Relaxed structures: P42/mnm MgF2(110) on I-42d CdGeAs2(101)

4 cells of MgF2(110) on 2 of CdGeAs2(101), with [001] along [010]; the film is strained by −1.5% and −1.8% in the plane and +0.7% along its normal. The learned potential PET-MAD placed the film on the substrate, for up to three pairs of terminations. DFT then relaxed up to 6 Å on each side of the interface, with the rest of the substrate held and the rest of the film rigid, and the same atoms of each slab alone.

The strained slab of P42/mnm MgF2(110) alone (96 F and 48 Mg atoms), relaxed in r2SCAN+rVV10:
144
Lattice="5.96 0 0 0 12.7451 0 0 0 33.6" pbc="T T F"
F 0.282 5.454 7.274
F 3.262 5.454 7.274
F 0.282 11.828 7.274
F 3.262 11.829 7.274
Mg 1.772 5.446 8.426
Mg 4.752 5.447 8.426
Mg 1.772 11.82 8.425
Mg 4.752 11.819 8.425
F 1.772 1.047 8.512
F 4.752 1.046 8.512
F 1.772 3.473 8.494
F 4.752 3.474 8.494
F 1.772 7.418 8.513
F 4.752 7.419 8.513
F 1.772 9.846 8.494
F 4.752 9.846 8.493
Mg 0.282 2.261 8.711
Mg 3.262 2.261 8.711
Mg 0.282 8.634 8.711
Mg 3.262 8.633 8.711
F 0.282 5.439 9.862
F 3.262 5.44 9.862
F 0.282 11.812 9.862
F 3.262 11.814 9.862
F 0.282 2.266 10.623
F 3.262 2.266 10.623
F 0.282 8.637 10.623
F 3.262 8.637 10.623
Mg 0.282 5.447 11.84
Mg 3.262 5.447 11.84
Mg 0.282 11.82 11.839
Mg 3.262 11.82 11.839
F 1.772 0.341 11.884
F 4.752 0.341 11.884
Mg 1.772 2.262 11.931
Mg 4.752 2.262 11.931
F 1.772 4.182 11.886
F 4.752 4.182 11.886
F 1.772 6.714 11.883
F 4.752 6.714 11.883
Mg 1.772 8.635 11.931
Mg 4.752 8.635 11.931
F 1.772 10.555 11.887
F 4.752 10.555 11.887
F 0.282 2.263 13.195
F 3.262 2.263 13.195
F 0.282 8.636 13.195
F 3.262 8.636 13.195
F 0.282 5.444 13.871
F 3.262 5.444 13.871
F 0.282 11.817 13.871
F 3.262 11.817 13.871
F 1.772 0.997 15.163
F 4.752 0.997 15.163
Mg 0.282 2.261 15.166
Mg 3.262 2.261 15.166
F 1.772 3.524 15.17
F 4.752 3.524 15.17
Mg 1.772 5.447 15.166
Mg 4.752 5.447 15.166
F 1.772 7.37 15.163
F 4.752 7.37 15.163
Mg 0.282 8.633 15.166
Mg 3.262 8.633 15.166
F 1.772 9.897 15.17
F 4.752 9.897 15.17
Mg 1.772 11.819 15.166
Mg 4.752 11.819 15.166
F 0.282 5.449 16.462
F 3.262 5.449 16.462
F 0.282 11.822 16.462
F 3.262 11.822 16.462
F 0.282 2.258 17.138
F 3.262 2.258 17.138
F 0.282 8.63 17.138
F 3.262 8.63 17.138
F 1.772 0.338 18.437
F 4.752 0.338 18.437
Mg 1.772 2.261 18.433
Mg 4.752 2.261 18.433
F 1.772 4.184 18.429
F 4.752 4.184 18.429
Mg 0.282 5.447 18.433
Mg 3.262 5.447 18.433
F 1.772 6.71 18.437
F 4.752 6.71 18.437
Mg 1.772 8.633 18.433
Mg 4.752 8.633 18.433
F 1.772 10.556 18.429
F 4.752 10.556 18.429
Mg 0.282 11.819 18.433
Mg 3.262 11.819 18.433
F 0.282 2.263 19.729
F 3.262 2.263 19.729
F 0.282 8.636 19.729
F 3.262 8.636 19.729
F 0.282 5.444 20.404
F 3.262 5.444 20.404
F 0.282 11.817 20.404
F 3.262 11.817 20.404
F 1.771 0.995 21.707
F 4.751 0.995 21.707
F 1.771 3.527 21.719
F 4.751 3.527 21.719
Mg 1.772 5.448 21.665
Mg 4.752 5.448 21.665
F 1.771 7.367 21.707
F 4.751 7.367 21.707
F 1.771 9.9 21.719
F 4.751 9.9 21.719
Mg 1.772 11.82 21.665
Mg 4.752 11.82 21.665
Mg 0.281 2.26 21.755
Mg 3.261 2.26 21.755
Mg 0.281 8.633 21.755
Mg 3.261 8.633 21.755
F 0.282 5.453 22.975
F 3.262 5.453 22.975
F 0.282 11.826 22.975
F 3.262 11.826 22.975
F 0.282 2.253 23.736
F 3.262 2.253 23.736
F 0.282 8.626 23.736
F 3.262 8.626 23.736
Mg 0.282 5.447 24.878
Mg 3.262 5.447 24.878
Mg 0.282 11.82 24.878
Mg 3.262 11.82 24.878
F 1.772 0.287 25.114
F 4.752 0.287 25.114
F 1.772 4.232 25.092
F 4.752 4.232 25.092
F 1.772 6.659 25.114
F 4.752 6.659 25.114
F 1.772 10.605 25.092
F 4.752 10.605 25.092
Mg 1.773 2.26 25.157
Mg 4.753 2.26 25.157
Mg 1.773 8.632 25.157
Mg 4.753 8.632 25.157
F 0.283 2.267 26.324
F 3.263 2.267 26.324
F 0.283 8.639 26.324
F 3.263 8.639 26.324
